Relaxed structures: amorphous SiO2/HfO2 with an oxide layer of 75% Sc and 25% Hg

Each slab has the added oxide between SiO2 below and HfO2 above. Learned potentials melted, quenched and relaxed it. DFT then relaxed only its middle, for up to 12 steps.

A slab (Hf24Hg2O107Sc6Si24), relaxed in r2SCAN:
163
Lattice="10.5 0 0 0 10.5 0 0 0 29" pbc="T T F"
O 9.097 1.572 5.495
O 8.231 4.339 5.583
O 7.171 6.848 5.585
O 8.261 9.441 5.64
O 0.413 10.182 5.884
Si 9.341 0.075 6.146
O 3.192 10.084 6.236
Si 8.939 3.014 6.287
O 5.529 4.785 6.255
Si 7.1 5.345 6.265
Si 7.196 8.347 6.273
O 5.653 8.899 6.29
O 5.599 0.946 6.469
O 2.897 3.779 6.708
O 10.487 3.394 6.798
Si 4.717 10.113 6.856
Si 1.708 10.411 6.868
O 1.726 1.472 7.306
O 7.702 2.66 7.31
Si 4.393 4.19 7.314
Si 1.526 3.075 7.372
Si 6.295 1.896 7.607
O 9.164 0.213 7.764
O 7.541 5.536 7.825
O 7.702 8.119 7.802
O 5.116 2.912 8.009
O 1.435 9.415 8.124
O 4.138 5.215 8.546
O 4.487 10.1 8.465
O 6.744 0.899 8.799
Si 7.386 6.855 8.769
O 1.603 3.578 8.905
Si 8.28 0.438 9.084
O 5.848 6.997 9.268
O 3.124 7.513 9.3
Si 4.341 6.464 9.533
Si 2.038 8.764 9.513
O 9.085 1.471 10.002
O 0.783 5.866 10.029
O 8.386 6.705 9.969
O 8.088 9.623 10.021
Si 4.426 10.286 10.074
Si 0.996 4.277 10.249
O 0.7 8.351 10.34
O 2.915 9.796 10.415
O 4.596 1.306 10.507
O 10.009 3.73 10.558
O 5.587 9.491 10.898
O 5.402 3.565 11.142
O 4.425 5.972 11.126
Si 0.542 6.977 11.203
Si 9.507 2.38 11.26
Si 7.159 9.524 11.333
Si 8.094 6.673 11.544
O 1.85 4.117 11.612
Si 4.712 2.241 11.807
Si 5.516 4.956 11.935
O 7.052 5.498 11.93
O 7.423 8.058 12.032
O 9.629 6.669 12.056
O 0.147 1.648 12.249
O 8.395 2.59 12.389
O 1.61 6.975 12.365
O 3.285 2.28 12.521
O 7.616 10.446 12.562
Sc 2.844 5.551 12.799
O 5.688 1.795 13.012
O 4.797 4.749 13.35
Sc 1.631 2.659 13.498
Hf 9.208 1.127 13.737
O 3.444 6.945 14.23
Sc 7.182 9.074 14.239
O 2.206 4.401 14.309
O 6.127 7.412 14.258
Si 6.087 1.447 14.534
Hg 8.215 4.045 14.569
O 9.161 9.82 14.556
Hg 9.601 6.182 14.706
O 7.654 1.891 14.786
O 5.843 10.394 14.833
O 10.449 2.121 15.035
O 2.791 2.018 15.149
Si 4.833 7.027 15.083
O 0.218 7.863 15.22
Sc 3.93 3.857 15.254
O 2.296 9.893 15.259
Sc 2.205 7.966 15.463
O 5.368 2.431 15.595
O 5.01 5.588 15.852
Si 2.761 0.687 16.047
O 4.327 8.081 16.24
O 7.542 8.823 16.244
Hf 9.449 9.03 16.457
O 4.052 0.505 17.075
O 9.462 0.448 17.167
Hf 0.018 2.262 17.174
O 1.663 0.912 17.28
O 9.436 4.053 17.251
O 1.777 7.06 17.33
O 9.372 7.096 17.346
O 4.103 3.757 17.387
Sc 5.671 9.174 17.361
O 1.406 3.877 17.49
O 6.665 0.497 17.568
O 6.723 3.804 17.562
O 6.406 7.21 17.737
Hf 5.487 2.116 17.754
Hf 5.513 5.426 17.833
Hf 0.229 5.614 17.882
O 4.075 9.082 18.846
O 9.082 9.091 18.811
Hf 8.164 0.442 18.913
Hf 2.809 0.372 18.991
O 9.354 2.154 18.951
Hf 2.776 3.78 18.974
Hf 8.195 3.854 18.988
O 3.966 5.757 19.018
Hf 8.04 7.293 18.956
Hf 2.822 7.497 19.007
O 4.079 2.024 19.218
O 9.316 5.59 19.336
O 6.839 9.126 19.44
O 1.577 2.107 19.5
O 6.83 2.145 19.479
O 6.806 5.505 19.503
O 1.496 5.595 19.487
O 1.602 9.163 19.456
O 2.73 0.359 21.112
O 7.982 0.367 21.118
O 2.732 3.863 21.113
O 7.982 3.857 21.118
O 2.731 7.361 21.117
O 7.981 7.361 21.117
O 0.203 0.361 21.307
O 5.454 0.362 21.307
O 0.204 3.862 21.309
O 5.454 3.86 21.311
O 0.203 7.362 21.311
O 5.455 7.36 21.312
Hf 1.318 2.112 21.593
Hf 6.571 2.111 21.604
Hf 1.319 5.612 21.599
Hf 6.568 5.61 21.601
Hf 1.319 9.111 21.597
Hf 6.569 9.113 21.599
Hf 3.982 0.359 22.697
Hf 9.234 0.361 22.702
Hf 3.982 3.859 22.7
Hf 9.234 3.86 22.702
Hf 3.983 7.36 22.701
Hf 9.233 7.361 22.701
O 2.688 2.112 23.067
O 5.129 2.109 23.126
O 7.939 2.114 23.081
O 10.382 2.11 23.122
O 2.688 5.611 23.074
O 5.13 5.609 23.125
O 7.939 5.612 23.074
O 10.38 5.611 23.125
O 2.688 9.115 23.072
O 5.129 9.11 23.123
O 7.939 9.115 23.072
O 10.38 9.111 23.125

A slab (Hf24Hg2O107Sc6Si24), relaxed in r2SCAN:
163
Lattice="10.5 0 0 0 10.5 0 0 0 29" pbc="T T F"
O 8.393 4.509 5.195
O 8.244 7.063 5.184
O 7.973 9.884 5.269
O 0.347 5.81 5.406
O 7.394 2.097 5.537
O 5.726 4.216 5.67
O 3.001 4.612 5.699
Si 9.213 5.822 5.721
O 9.852 1.128 5.873
Si 8.248 0.815 6.045
Si 7.237 3.66 5.973
Si 8.273 8.459 6.026
O 0.649 3.451 6.116
Si 1.443 4.853 6.209
O 4.195 2.248 6.306
Si 4.308 3.884 6.393
O 9.821 8.393 6.463
Si 0.405 1.994 6.753
O 1.873 1.411 7.004
O 9.158 5.789 7.348
O 1.326 9.439 7.273
Si 3.43 1.327 7.393
O 7.431 8.527 7.441
O 3.8 10.243 7.498
O 7.784 0.582 7.599
O 7.485 3.846 7.586
O 1.698 5.361 7.74
Si 0.031 8.687 7.865
O 4.382 4.26 7.997
O 10.147 2.132 8.148
O 3.086 7.684 8.06
Si 2.68 9.255 8.12
Si 8.338 4.94 8.444
Si 7.905 9.722 8.48
Si 1.965 6.646 8.679
O 0.535 7.417 8.736
O 9.495 9.501 8.809
O 3.798 1.893 8.865
Si 4.246 3.375 9.365
O 9.362 4.153 9.408
Si 9.56 2.543 9.576
O 7.451 5.716 9.585
O 2.589 9.444 9.739
O 6.845 9.712 9.69
O 8.312 1.659 10.027
O 5.568 3.212 10.244
O 2.593 6.759 10.218
O 3.061 3.996 10.296
O 0.154 2.455 10.747
Si 3.121 8.248 10.743
O 4.755 8.442 10.924
Si 6.218 9.163 11.062
Sc 6.771 1.995 11.159
Si 7.512 5.314 11.171
O 7.373 8.17 11.599
O 0.628 0.087 11.736
Si 2.5 3.741 11.783
O 7.856 3.829 11.77
O 8.811 6.08 11.918
O 10.152 8.256 11.854
Si 0.71 1.669 12.04
O 6.181 5.716 11.997
O 6.218 10.459 12.045
O 2.257 2.148 12.091
O 2.331 8.528 12.128
O 1.199 4.582 12.168
Si 8.74 7.67 12.285
Si 0.876 9.162 12.478
O 3.729 3.954 12.897
Sc 9.944 4.402 13.036
O 6.207 2.357 13.094
Hf 6.038 4.246 13.35
O 10.442 2.183 13.398
O 8.586 7.964 13.899
Hg 6.743 0.41 14.121
O 0.692 9.249 14.063
O 10.342 5.78 14.316
Si 3.526 3.321 14.438
O 3.783 1.718 14.527
O 7.569 4.458 14.589
Hg 6.674 7.727 14.582
O 2.037 3.562 15.017
O 4.761 4.188 15.026
Hf 10.424 7.694 15.106
O 1.853 6.97 15.283
O 5.016 6.996 15.271
O 3.721 9.701 15.411
Sc 0.471 1.948 15.464
O 8.017 1.26 15.682
Si 3.614 0.74 15.834
O 10.001 3.627 15.818
Hf 8.008 3.254 16.096
Hf 1.251 5.157 16.116
Sc 3.333 7.934 16.172
O 2.116 1.072 16.444
O 9.829 8.953 16.539
Sc 5.172 5.527 16.73
O 4.718 1.162 16.917
O 10.323 6.458 16.866
O 6.26 3.776 17.051
O 3.165 5.403 17.074
O 10.249 1.244 17.283
Sc 8.717 10.375 17.357
O 6.878 6.319 17.704
O 4.609 7.769 17.891
O 1.917 8.07 17.852
O 6.689 10.133 17.892
O 1.22 4.23 17.959
O 8.467 3.697 18.085
Hf 10.39 7.791 18.381
Hf 1.579 1.056 18.477
Hf 6.689 8.073 18.7
O 8.576 8.666 18.652
Hf 5.111 0.655 18.768
O 3.184 10.254 18.845
O 3.015 2.488 18.894
Hf 6.666 4.267 18.934
O 4.934 5.23 18.99
Hf 10.101 4.024 19.067
Hf 3.026 4.536 19.085
Hf 3.333 8.229 19.29
O 0.462 9.814 19.272
O 5.837 2.482 19.45
O 10.236 5.957 19.492
O 0.489 2.319 19.695
O 2.307 6.357 19.943
O 5.364 9.285 19.871
O 7.089 6.912 20.43
O 9.131 3.808 20.924
O 9.67 7.851 20.866
O 3.993 4.215 21.115
O 6.624 0.833 21.224
O 6.522 4.28 21.234
O 4.061 7.685 21.239
Hf 10.418 9.745 21.189
O 4.011 0.836 21.275
O 9.331 0.938 21.253
Hf 0.57 6.304 21.441
O 1.239 4.308 21.458
Hf 5.501 2.562 21.611
Hf 5.607 6.095 21.641
Hf 0.169 2.506 21.718
O 1.311 0.649 21.782
O 1.333 8.252 21.988
Hf 5.408 9.774 21.953
Hf 8.182 7.516 22.312
O 6.207 8.043 22.442
Hf 8.093 4.208 22.636
O 9.486 5.941 22.648
Hf 7.961 0.895 22.789
Hf 2.787 4.311 22.76
O 8.921 9.416 22.751
Hf 2.886 1.031 22.921
Hf 3.027 7.657 22.897
O 6.855 2.647 23.119
O 7.056 5.882 23.138
O 4.134 2.632 23.151
O 4.212 5.923 23.16
O 1.758 6.066 23.202
O 1.656 2.641 23.323
O 9.33 2.565 23.27
O 3.588 9.612 23.346
O 6.345 10.452 23.528

A slab (Hf24Hg2O107Sc6Si24), relaxed in r2SCAN:
163
Lattice="10.5 0 0 0 10.5 0 0 0 29" pbc="T T F"
O 4.413 2.258 5.336
O 3.94 5.146 5.386
O 2.058 3.404 5.525
O 4.41 7.723 5.64
O 5.436 10.142 5.727
O 2.868 0.084 5.797
O 1.858 6.798 5.795
O 9.622 7.086 5.844
Si 3.628 3.621 5.87
O 0.536 1.276 6.033
O 7.02 7.79 6.002
Si 4.308 0.776 6.085
Si 3.434 6.524 6.122
O 0.703 9.109 6.214
Si 5.616 8.594 6.291
O 10.113 3.799 6.365
Si 0.883 2.815 6.454
O 7.891 5.193 6.475
Si 0.564 7.515 6.472
Si 1.424 10.497 6.533
Si 8.194 6.815 6.595
Si 8.693 3.921 7.139
O 8.135 2.381 7.186
O 3.928 3.719 7.459
O 4.317 1.161 7.676
O 3.536 6.479 7.732
O 5.439 8.671 7.908
O 1.507 2.741 7.97
O 0.491 7.145 8.068
O 1.609 0.13 8.155
O 6.822 0.281 8.204
O 8.406 7.182 8.176
Si 4.563 2.6 8.413
Si 7.302 1.797 8.47
O 6.127 2.892 8.511
O 8.848 4.271 8.699
Si 1.221 1.483 8.957
O 2.86 8.508 8.97
Si 9.74 7.282 9.114
Si 6.03 9.64 9.058
Si 3.501 7 9.232
O 10.178 1.52 9.453
O 4.085 2.793 9.948
O 4.945 6.678 9.933
O 4.726 10.175 9.86
O 7.788 1.784 10.007
O 0.096 8.443 10.024
Si 8.665 4.784 10.202
Si 1.739 8.287 10.175
O 6.979 8.988 10.178
O 9.518 6.165 10.275
O 2.276 6.702 10.331
O 1.939 1.643 10.397
O 7.104 5.077 10.461
Si 9.229 1.981 10.692
O 9.301 3.576 11.112
Si 5.928 6.019 11.075
Si 3.256 2.167 11.187
O 2.412 9.283 11.296
Si 3.939 9.894 11.264
Si 6.54 8.748 11.746
O 3.917 0.867 11.895
O 6.789 7.161 11.916
O 9.333 1.025 11.988
O 5.005 5.167 12.074
O 4.955 8.933 12.08
O 3.065 3.104 12.495
O 7.359 9.826 12.595
Si 8.416 0.407 13.193
Hg 5.878 4.941 13.823
Si 3.436 2.537 14.007
O 7.877 1.64 14.121
O 5 2.339 14.334
O 9.255 10.044 14.302
O 2.51 1.243 14.373
Hg 8.834 4.076 15.104
O 6.986 7.668 15.115
O 2.85 3.519 15.202
O 0.214 7.456 15.208
Sc 8.814 8.252 15.308
O 7.026 4.916 15.533
O 3.581 6.149 15.53
O 10.264 2.806 15.578
Hf 8.913 1.056 15.897
Sc 5.221 7.422 15.9
O 3.574 8.759 15.926
Sc 5.983 1.706 15.958
Hf 1.573 1.892 15.966
Hf 2.012 7.398 15.954
O 7.199 10.426 16.083
O 0.247 0.277 16.32
O 7.71 2.566 16.786
Sc 3.49 4.567 16.899
O 5.136 3.212 17.24
O 8.824 8.44 17.412
O 2.42 0.835 17.495
O 1.843 3.323 17.509
O 5.353 5.868 17.48
O 1.755 5.991 17.456
O 5.266 0.573 17.61
O 1.724 8.613 17.644
Hf 6.838 4.399 17.73
O 8.799 5.324 17.703
O 5.437 8.494 17.659
Hf 3.65 9.684 17.852
O 8.841 0.447 17.968
Sc 0.194 4.461 18.009
Hf 7.074 9.733 18.042
Hf 10.49 9.655 18.1
O 10.391 2.81 19.039
Hf 8.778 6.904 19.134
Hf 1.904 1.918 19.218
Hf 5.145 1.921 19.226
Hf 5.273 6.998 19.224
Sc 8.586 1.937 19.324
O 6.902 3.05 19.274
Hf 1.893 7.039 19.262
O 3.573 8.246 19.293
O 7.18 8.137 19.381
O 10.469 8.058 19.39
O 3.542 2.976 19.504
O 0.415 0.291 19.633
O 0.171 5.598 19.649
O 6.987 5.642 19.573
O 3.552 5.788 19.641
O 3.592 0.39 19.654
O 6.945 0.438 19.668
O 1.823 1.549 21.306
O 5.324 1.547 21.304
O 8.825 1.547 21.304
O 1.823 6.8 21.314
O 5.322 6.798 21.309
O 8.828 6.796 21.312
O 1.825 4.274 21.506
O 5.324 4.273 21.505
O 8.827 4.271 21.504
O 1.826 9.522 21.503
O 5.326 9.521 21.501
O 8.829 9.52 21.504
Hf 0.077 0.136 21.791
Hf 3.576 0.136 21.789
Hf 7.078 0.134 21.788
Hf 0.076 5.387 21.798
Hf 3.575 5.388 21.797
Hf 7.076 5.385 21.795
Hf 1.824 2.8 22.892
Hf 5.325 2.797 22.89
Hf 8.826 2.797 22.89
Hf 8.828 8.05 22.895
Hf 1.825 8.052 22.896
Hf 5.326 8.05 22.893
O 0.073 1.504 23.263
O 3.577 1.505 23.26
O 7.075 1.506 23.258
O 0.075 3.945 23.32
O 3.574 3.946 23.32
O 7.075 3.946 23.318
O 0.073 6.754 23.272
O 3.581 6.756 23.269
O 7.073 6.757 23.263
O 0.078 9.197 23.319
O 3.575 9.198 23.316
O 7.077 9.198 23.315

A slab (Hf24Hg2O107Sc6Si24), relaxed in r2SCAN:
163
Lattice="10.5 0 0 0 10.5 0 0 0 29" pbc="T T F"
O 3.448 8.718 5.41
O 6.03 9.548 5.539
O 0.634 7.739 5.564
O 8.596 8.468 5.898
O 4.009 0.845 6.006
Si 2.166 7.961 6.136
Si 4.506 9.771 6.121
O 7.993 0.663 6.171
O 9.42 3.087 6.29
Si 7.485 9.611 6.312
O 9.349 5.873 6.381
O 2.666 6.396 6.362
O 3.148 3.468 6.473
Si 9.773 7.464 6.454
O 10.472 0.589 6.556
Si 9.185 1.55 6.849
Si 3.411 1.947 7.069
Si 9.834 4.478 7.095
Si 2.521 4.906 7.07
O 0.948 4.583 7.244
O 1.863 9.152 7.25
Si 1.078 0.036 7.611
O 2.069 1.305 7.727
O 4.611 9.432 7.719
O 7.209 9.273 7.875
O 10.144 7.732 8.031
O 8.902 1.745 8.449
O 4.399 2.02 8.366
O 3.348 5.159 8.427
O 9.188 4.302 8.583
Si 5.838 8.989 8.673
O 0.243 10.16 8.951
O 5.655 7.423 9.062
Si 10.498 8.612 9.358
Si 9.283 2.904 9.484
O 1.474 8.026 9.739
Si 4.001 2.109 9.933
Si 3.834 5.102 9.951
O 5.723 9.797 10.038
O 0.251 2.512 10.114
O 2.618 1.3 10.177
O 5.399 5.247 10.19
O 3.604 3.58 10.385
Si 6.096 6.683 10.513
O 9.5 8.831 10.619
O 7.647 6.416 10.75
O 8.395 2.912 10.847
O 2.972 6.147 10.864
O 5.057 1.5 11.003
Si 1.373 1.784 11.047
Si 1.709 7.139 11.046
O 0.416 6.205 11.248
Si 5.104 10.399 11.375
O 5.35 7.298 11.845
O 1.749 3.125 11.942
O 3.632 9.949 11.858
O 1.125 0.467 12.005
Hg 8.937 7.506 12.057
Sc 0.035 4.632 12.316
O 1.791 8.231 12.288
Si 8.459 2.539 12.451
Si 2.196 9.809 12.57
O 6.113 9.987 12.55
O 8.114 1.033 12.894
O 4.038 4.554 13.008
O 9.901 2.876 13.061
O 7.411 3.658 13.057
Si 2.639 3.8 13.15
O 1.528 4.938 13.542
O 9.104 5.757 13.454
Si 6.772 0.47 13.638
Sc 4.79 6.753 13.622
O 5.778 1.615 14.022
Si 7.814 4.944 14.039
Sc 5.41 3.512 14.122
O 6.394 5.662 14.121
O 2.731 2.592 14.218
O 2.191 10.005 14.185
Hg 9.806 9.179 14.478
O 2.998 6.888 14.842
O 7.178 10.006 14.923
O 5.102 8.297 15.024
Hf 1.148 1.98 15.268
Sc 1.395 5.912 15.336
O 8.138 4.188 15.435
O 10.294 0.549 15.477
O 0.387 7.629 15.515
Sc 2.684 8.666 15.642
O 0.588 3.841 15.793
O 4.806 3.945 15.809
Si 5.906 9.431 15.825
O 4.902 0.158 16.183
Hf 9.441 4.05 16.869
O 1.59 1.619 17.151
O 9.172 5.98 17.328
O 6.409 8.926 17.332
O 1.376 6.122 17.355
O 3.679 8.593 17.381
O 1.241 9.249 17.423
O 9.127 9.215 17.378
O 9.344 2.135 17.475
O 6.61 2.277 17.577
Sc 5.405 4.082 17.594
O 6.494 5.869 17.578
Hf 10.304 0.353 17.696
Hf 10.349 7.565 17.717
Hf 5.117 0.961 17.969
O 3.987 5.488 18.069
Hf 5.034 7.252 18.092
O 4.048 2.648 18.285
O 8.927 4.062 18.939
Hf 2.318 2.094 19.043
Hf 2.52 9.128 19.047
Hf 7.756 9.213 19.003
O 3.567 0.338 19.128
Hf 7.894 2.283 19.09
Hf 2.346 5.805 19.078
Hf 7.812 5.78 19.068
O 8.874 0.419 19.231
O 8.91 7.546 19.28
O 1.502 3.941 19.431
O 6.357 0.401 19.477
O 1.035 0.465 19.471
O 1.062 7.508 19.478
O 6.478 4.007 19.576
O 3.634 7.47 19.575
O 6.377 7.544 19.569
O 2.3 2.23 21.187
O 7.55 2.22 21.188
O 2.303 5.719 21.182
O 7.552 5.722 21.185
O 2.302 9.222 21.186
O 7.553 9.216 21.188
O 5.025 2.22 21.381
O 10.273 2.225 21.379
O 5.027 5.72 21.378
O 10.276 5.722 21.375
O 5.026 9.219 21.378
O 10.278 9.225 21.381
Hf 0.891 0.475 21.671
Hf 6.141 0.469 21.672
Hf 0.893 3.974 21.669
Hf 6.142 3.971 21.671
Hf 0.893 7.471 21.666
Hf 6.145 7.469 21.671
Hf 3.556 2.221 22.77
Hf 8.807 2.222 22.771
Hf 3.557 5.719 22.767
Hf 8.81 5.72 22.769
Hf 3.558 9.218 22.769
Hf 8.808 9.22 22.77
O 2.264 0.477 23.14
O 7.513 0.47 23.141
O 2.265 3.977 23.144
O 7.516 3.974 23.141
O 2.266 7.471 23.138
O 7.517 7.471 23.145
O 4.704 0.468 23.194
O 9.954 0.473 23.197
O 4.707 3.97 23.195
O 9.957 3.972 23.194
O 4.707 7.469 23.195
O 9.958 7.47 23.191

A slab (Hf24Hg2O107Sc6Si24), relaxed in r2SCAN:
163
Lattice="10.5 0 0 0 10.5 0 0 0 29" pbc="T T F"
O 0.962 0.732 5.405
O 6.463 9.793 5.351
O 8.982 10.395 5.412
O 3.79 0.089 5.633
O 8.366 7.775 5.589
O 9.45 2.54 5.653
O 7.145 3.904 5.732
Si 7.912 9.303 5.93
Si 9.97 1.032 6.012
O 9.337 5.275 5.962
O 4.889 5.607 6.035
O 4.597 8.189 6.079
Si 5.062 9.721 6.189
Si 2.286 0.317 6.269
O 4.737 3.018 6.275
Si 8.681 3.822 6.3
Si 5.747 4.28 6.467
Si 9.066 6.73 6.644
Si 4.341 6.861 6.94
O 0.046 7.358 6.974
O 1.889 9.407 6.98
O 2.49 1.681 7.142
O 2.732 6.909 7.285
Si 3.699 2.698 7.465
Si 1.471 7.931 7.538
O 9.979 0.842 7.628
O 7.829 9.237 7.564
O 5.452 10.163 7.728
O 8.748 3.639 7.92
O 8.011 6.479 7.903
O 3.157 4.156 8.005
O 6.177 4.528 8.018
O 5.326 6.929 8.25
O 0.675 4.201 8.644
Si 6.609 5.971 8.624
Si 6.807 9.943 8.618
O 4.516 2.015 8.684
O 7.536 0.864 8.955
Si 9.172 0.862 9.027
Si 9.737 3.693 9.219
Si 2.157 4.204 9.243
O 1.348 8.108 9.16
O 9.665 2.185 9.822
O 9.561 10.023 9.81
O 6.551 8.997 9.891
O 2.434 5.557 10.025
Si 4.12 2.391 10.226
O 2.539 2.919 10.188
O 6.851 6.263 10.178
O 9.485 4.637 10.538
Si 1.718 8.609 10.643
O 2.65 9.905 10.679
Si 6.934 7.747 10.889
O 4.927 3.578 11.002
O 4.307 1.164 11.214
O 8.503 8.005 11.261
Si 9.416 9.337 11.274
Si 2.413 5.98 11.565
O 2.514 7.561 11.588
O 0.407 8.801 11.555
Si 3.266 0.195 11.966
Si 10.11 4.565 12.057
O 1.035 5.393 12.22
O 6.037 7.69 12.18
O 3.753 5.52 12.313
O 0.03 3.044 12.405
O 8.976 10.386 12.378
Si 4.611 4.131 12.501
O 2.085 0.892 12.786
O 4.16 9.842 12.995
Sc 9.234 1.604 13.192
O 5.945 4.651 13.231
O 9.107 5.078 13.204
O 3.682 3.282 13.529
Sc 1.663 2.574 13.661
Sc 5.567 6.717 13.796
Hg 9.76 7.131 13.941
O 7.512 2.16 13.968
Sc 7.396 4.157 14.579
Hg 1.143 8.77 14.577
Si 4.473 9.755 14.58
O 0.014 1.799 14.672
O 5.264 8.385 14.911
O 4.072 6.033 15.029
O 7.219 6.216 15.019
O 5.309 0.49 15.183
O 3.048 9.408 15.351
O 1.772 3.557 15.517
Sc 3.754 4.222 15.556
Hf 6.936 1.453 15.842
O 5.79 3.446 15.932
O 8.439 3.152 16.105
O 8.285 0.053 16.347
Hf 10.449 2.978 16.349
Sc 3.663 7.593 16.31
O 1.793 6.852 16.439
O 9.233 7.581 16.797
Hf 7.288 6.954 16.862
O 5.42 7.349 17.324
O 0.292 1.528 17.571
O 4.121 4.725 17.556
O 10.132 4.725 17.585
O 6.288 1.712 17.847
Hf 0.39 6.639 17.772
Hf 9.112 9.481 17.816
Hf 5.889 3.757 18.034
O 7.292 5.31 17.959
O 7.395 8.54 18.329
O 0.482 8.66 18.307
O 3.56 8.735 18.336
O 2.054 3.378 19.11
Hf 5.415 8.383 19.076
O 8.497 0.366 19.211
O 1.913 6.509 19.203
Hf 8.852 4.726 19.285
Hf 0.94 1.788 19.402
Hf 3.221 4.905 19.363
O 7.316 3.311 19.536
Hf 2.104 8.651 19.526
O 9.858 0.077 19.702
O 9.718 6.478 19.665
O 1.822 0.072 19.797
Hf 6.862 1.351 19.752
O 4.757 3.497 19.77
O 9.972 3.174 19.899
O 4.717 6.703 19.886
O 5.495 10.309 19.863
O 3.283 1.532 21.474
O 8.536 1.538 21.46
O 3.284 5.021 21.481
O 8.537 5.033 21.46
O 3.286 8.519 21.473
O 8.539 8.531 21.457
O 0.561 1.533 21.669
O 5.807 1.533 21.657
O 0.562 5.032 21.672
O 5.809 5.031 21.663
O 0.565 8.534 21.664
O 5.81 8.53 21.654
Hf 9.947 6.784 21.948
Hf 9.948 10.283 21.949
Hf 4.689 3.281 21.959
Hf 9.946 3.284 21.952
Hf 4.692 6.779 21.959
Hf 4.693 10.28 21.951
Hf 7.277 1.534 23.042
Hf 7.281 5.034 23.045
Hf 7.28 8.533 23.04
Hf 2.029 1.529 23.06
Hf 2.027 5.028 23.065
Hf 2.029 8.529 23.058
O 3.32 3.274 23.438
O 8.568 3.287 23.417
O 3.319 6.778 23.433
O 8.569 6.787 23.412
O 3.32 10.275 23.422
O 8.568 10.284 23.41
O 0.877 3.281 23.489
O 6.128 3.283 23.479
O 0.876 6.784 23.485
O 6.129 6.787 23.479
O 0.878 10.281 23.486
O 6.129 10.283 23.472

A slab (Hf24Hg2O107Sc6Si24), relaxed in r2SCAN:
163
Lattice="10.5 0 0 0 10.5 0 0 0 29" pbc="T T F"
O 3.967 4.629 5.248
O 3.258 1.998 5.484
O 1.226 3.705 5.54
O 4.621 7.228 5.581
Si 2.859 3.557 5.843
O 6.643 5.344 5.911
Si 5.016 5.669 5.995
O 6.356 9.007 6.246
O 9.648 1.973 6.312
O 9.304 4.615 6.292
O 8.404 7.239 6.349
O 3.869 9.921 6.3
Si 10.417 3.417 6.522
Si 4.815 8.59 6.515
O 8.76 9.915 6.473
Si 3.644 0.997 6.73
Si 8.084 5.656 6.676
Si 7.81 8.662 6.878
Si 8.967 0.831 7.261
O 5.014 1.647 7.319
O 2.965 3.715 7.455
O 4.716 5.544 7.573
O 7.546 1.38 7.819
O 2.458 1.23 7.873
O 0.539 3.223 8.041
O 4.599 8.04 8.045
O 2.336 6.853 8.229
O 8.011 5.58 8.305
Si 2.073 2.758 8.407
Si 6.07 1.26 8.466
Si 3.93 6.607 8.471
O 7.625 8.585 8.511
O 9.85 0.458 8.555
O 5.637 10.237 8.835
O 10.43 6.488 9.029
O 0.984 8.976 9.12
Si 1.219 7.391 9.262
Si 8.98 6.058 9.563
Si 6.501 9.084 9.617
Si 0.276 10.302 9.67
O 6.052 2.168 9.808
O 2.573 3.096 9.873
O 3.969 6.054 10.023
O 1.086 0.95 10.367
O 5.57 8.019 10.395
O 8.539 7.309 10.517
O 9.248 4.837 10.57
O 1.686 7.097 10.791
O 7.437 9.663 10.844
O 9.931 9.737 11.012
Si 6.037 2.735 11.319
Si 2.962 6.224 11.291
Si 8.683 8.718 11.334
Si 2.968 3.297 11.398
O 4.561 3.296 11.634
O 7.113 3.903 11.581
Si 8.725 4.006 11.839
O 2.452 4.77 11.823
O 9.49 2.631 12.003
Sc 0.195 1.065 12.172
O 2.33 2.107 12.304
O 6.37 1.621 12.447
Hg 5.911 7.723 12.359
O 3.526 7.037 12.589
O 8.778 8.315 12.867
O 1.717 10.185 12.982
O 4.277 0.364 13.324
Si 2.723 0.853 13.335
O 8.91 4.921 13.26
Hg 1.857 7.594 13.637
Si 5.744 0.916 13.74
O 6.816 10.247 14.12
O 10.278 0.921 14.206
O 6.599 7.533 14.306
Sc 8.808 7.093 14.457
O 2.441 1.641 14.716
Si 9.32 4.237 14.73
O 0.194 7.814 14.748
O 0.367 3.829 14.837
O 5.595 1.794 15.121
O 8.52 2.905 15.143
Si 6.727 8.949 15.138
Sc 10.262 9.764 15.268
O 8.279 8.769 15.728
Hf 0.48 2.035 15.803
O 8.867 5.411 15.774
O 5.519 9.293 16.111
Sc 7.454 1.699 16.211
Sc 3.717 1.794 16.221
O 1.224 0.08 16.367
O 9.232 0.639 16.615
O 2.122 2.923 16.834
O 3.646 0.417 17.71
O 10.286 3.048 17.715
O 7.204 3.093 17.748
O 6.897 0.473 17.803
O 4.407 2.823 17.787
O 0.127 5.685 17.811
O 3.567 5.416 17.886
O 7.002 5.649 17.872
O 3.547 8.354 17.91
O 10.455 8.671 17.85
Hf 8.815 4.661 18.005
O 7.038 8.43 18.038
Sc 1.902 9.665 18.025
Hf 1.739 4.512 18.088
Hf 5.247 9.596 18.133
Hf 8.655 9.659 18.054
Hf 5.376 4.538 18.311
O 1.649 0.799 19.277
O 8.901 0.733 19.398
Hf 3.589 1.771 19.351
Hf 7.036 1.843 19.411
Hf 0 1.965 19.445
Hf 3.503 7.056 19.427
Hf 0.093 7.213 19.358
O 8.85 6.017 19.529
Hf 7.055 7.067 19.466
O 1.778 5.997 19.627
O 5.272 0.701 19.669
O 1.85 3.297 19.736
O 5.28 5.969 19.729
O 8.795 3.326 19.826
O 1.786 8.508 19.845
O 5.457 3.29 19.913
O 5.282 8.477 19.873
O 8.816 8.531 19.867
O 0.064 2.136 21.512
O 3.569 2.137 21.517
O 7.065 2.139 21.515
O 0.066 7.386 21.513
O 3.568 7.387 21.515
O 7.061 7.387 21.517
O 0.068 4.662 21.708
O 3.569 4.664 21.708
O 7.063 4.665 21.71
O 0.066 9.914 21.708
O 3.569 9.913 21.709
O 7.064 9.915 21.707
Hf 1.818 3.548 21.996
Hf 5.316 3.546 22
Hf 8.815 3.548 21.997
Hf 1.817 8.799 21.994
Hf 5.317 8.796 21.998
Hf 8.816 8.799 21.997
Hf 0.067 0.886 23.097
Hf 3.569 0.883 23.1
Hf 7.067 0.884 23.099
Hf 0.068 6.133 23.096
Hf 3.568 6.133 23.099
Hf 7.065 6.133 23.101
O 1.813 2.179 23.47
O 5.32 2.177 23.475
O 8.819 2.178 23.472
O 1.82 4.985 23.523
O 5.315 4.983 23.53
O 8.816 4.984 23.523
O 1.814 7.427 23.466
O 5.316 7.426 23.473
O 8.818 7.425 23.467
O 1.819 10.238 23.521
O 5.317 10.234 23.526
O 8.816 10.236 23.523
